Relaxed structures: Pm-3m HoRh(111) on P63/mmc BN(0001)

1 cell of HoRh(111) on 4 of BN(0001), with [01-1] along [11-20]; the film is strained by +4.9% and +4.9% in the plane and −4.0% along its normal. The learned potential PET-MAD placed the film on the substrate, for up to three pairs of terminations. DFT then relaxed up to 6 Å on each side of the interface, with the rest of the substrate held and the rest of the film rigid, and the same atoms of each slab alone.

The interface (24 B, 6 Ho, 24 N and 6 Rh atoms), relaxed in r2SCAN+rVV10:
60
Lattice="5.0046 0 0 -2.5023 4.3341 0 0 0 43.2" pbc="T T F"
N 1.268 0.723 7.213
N 3.77 0.723 7.213
B 0.017 1.445 7.213
B 2.519 1.445 7.213
N 0.016 2.89 7.213
N 2.519 2.89 7.213
B -1.234 3.612 7.213
B 1.268 3.612 7.213
B 1.242 0.713 10.536
B 3.744 0.713 10.536
N -0.01 1.436 10.536
N 2.493 1.436 10.536
B -0.01 2.88 10.536
B 2.493 2.88 10.536
N -1.261 3.603 10.536
N 1.241 3.603 10.536
N 1.251 0.722 13.905
N 3.753 0.722 13.905
B 0 1.445 13.905
B 2.502 1.445 13.905
N 0 2.889 13.905
N 2.502 2.889 13.905
B -1.251 3.612 13.905
B 1.251 3.612 13.905
B 1.251 0.722 17.141
B 3.753 0.722 17.141
N 0 1.445 17.141
N 2.502 1.445 17.141
B 0 2.889 17.141
B 2.502 2.889 17.141
N -1.251 3.612 17.141
N 1.251 3.612 17.141
N 1.288 0.725 20.467
N 3.79 0.725 20.466
B 0.036 1.447 20.467
B 2.539 1.448 20.466
N 0.037 2.892 20.468
N 2.539 2.892 20.465
B -1.215 3.615 20.467
B 1.288 3.615 20.466
N 0.076 1.421 23.73
B 0.073 2.865 23.734
N -1.176 3.591 23.727
N 1.32 3.585 23.667
B 1.327 0.7 23.753
B 3.828 0.694 23.78
N 2.575 1.421 23.752
B 2.572 2.869 23.781
Rh 1.467 3.66 25.943
Ho -1.176 2.142 26.474
Rh 1.28 0.658 27.589
Ho 1.267 3.551 28.53
Rh 3.764 2.105 29.351
Ho 1.249 0.663 30.301
Rh 1.239 3.549 31.256
Ho 3.742 2.106 32.167
Rh 1.239 0.657 33.199
Ho 1.238 3.548 34.05
Rh 3.74 2.098 34.927
Ho 1.235 0.66 35.894

The strained slab of Pm-3m HoRh(111) alone (6 Ho and 6 Rh atoms), relaxed in r2SCAN+rVV10:
12
Lattice="5.0046 0 0 -2.5023 4.3341 0 0 0 23.04" pbc="T T F"
Rh 1.253 3.422 6.675
Ho 3.749 2.065 7.152
Rh 1.259 0.615 8.113
Ho 1.246 3.521 9.115
Rh 3.75 2.077 9.97
Ho 1.245 0.64 10.887
Rh 1.244 3.535 11.865
Ho 3.747 2.092 12.775
Rh 1.245 0.643 13.807
Ho 1.244 3.534 14.658
Rh 3.746 2.084 15.536
Ho 1.241 0.646 16.503

The interface (24 B, 6 Ho, 24 N and 6 Rh atoms), relaxed in r2SCAN+rVV10:
60
Lattice="5.0046 0 0 -2.5023 4.3341 0 0 0 43.2" pbc="T T F"
N 1.268 0.723 7.093
N 3.77 0.723 7.093
B 0.017 1.445 7.094
B 2.519 1.445 7.094
N 0.016 2.89 7.093
N 2.519 2.89 7.093
B -1.234 3.612 7.094
B 1.268 3.612 7.094
B 1.242 0.713 10.417
B 3.744 0.713 10.417
N -0.01 1.436 10.416
N 2.493 1.436 10.416
B -0.01 2.88 10.417
B 2.493 2.88 10.417
N -1.261 3.603 10.416
N 1.241 3.603 10.416
N 1.251 0.722 13.785
N 3.753 0.722 13.785
B 0 1.445 13.785
B 2.502 1.445 13.785
N 0 2.889 13.785
N 2.502 2.889 13.785
B -1.251 3.612 13.785
B 1.251 3.612 13.785
B 1.251 0.722 17.021
B 3.753 0.722 17.021
N 0 1.445 17.021
N 2.502 1.445 17.021
B 0 2.889 17.021
B 2.502 2.889 17.021
N -1.251 3.612 17.021
N 1.251 3.612 17.021
N 1.256 0.726 20.291
N 3.758 0.726 20.29
B 0.005 1.448 20.29
B 2.507 1.448 20.294
N 0.005 2.893 20.295
N 2.507 2.893 20.291
B -1.246 3.615 20.29
B 1.256 3.615 20.29
N 2.505 1.432 23.444
B 1.263 0.716 23.549
B 2.505 2.866 23.549
B 3.747 0.715 23.552
N 0.003 1.429 23.609
B 0.003 2.877 23.638
N -1.252 3.602 23.608
N 1.258 3.601 23.609
Ho -2.486 4.309 26.346
Rh 2.516 1.421 27.227
Ho 0.007 2.869 28.095
Rh 2.502 4.318 28.983
Ho 2.498 1.431 29.936
Rh -0.003 2.875 30.821
Ho 2.502 4.318 31.81
Rh 2.498 1.428 32.75
Ho -0.002 2.872 33.615
Rh 2.5 4.319 34.645
Ho 2.498 1.426 35.625
Rh -0.008 2.866 36.121

The strained slab of Pm-3m HoRh(111) alone (6 Ho and 6 Rh atoms), relaxed in r2SCAN+rVV10:
12
Lattice="5.0046 0 0 -2.5023 4.3341 0 0 0 23.04" pbc="T T F"
Ho -2.476 4.31 6.71
Rh 2.524 1.424 7.611
Ho 0.017 2.871 8.464
Rh -2.492 4.319 9.333
Ho 2.509 1.431 10.314
Rh 0.007 2.876 11.196
Ho -2.492 4.318 12.186
Rh 2.509 1.428 13.126
Ho 0.008 2.872 13.99
Rh 2.51 4.319 15.021
Ho 2.509 1.426 16
Rh 0.002 2.866 16.497
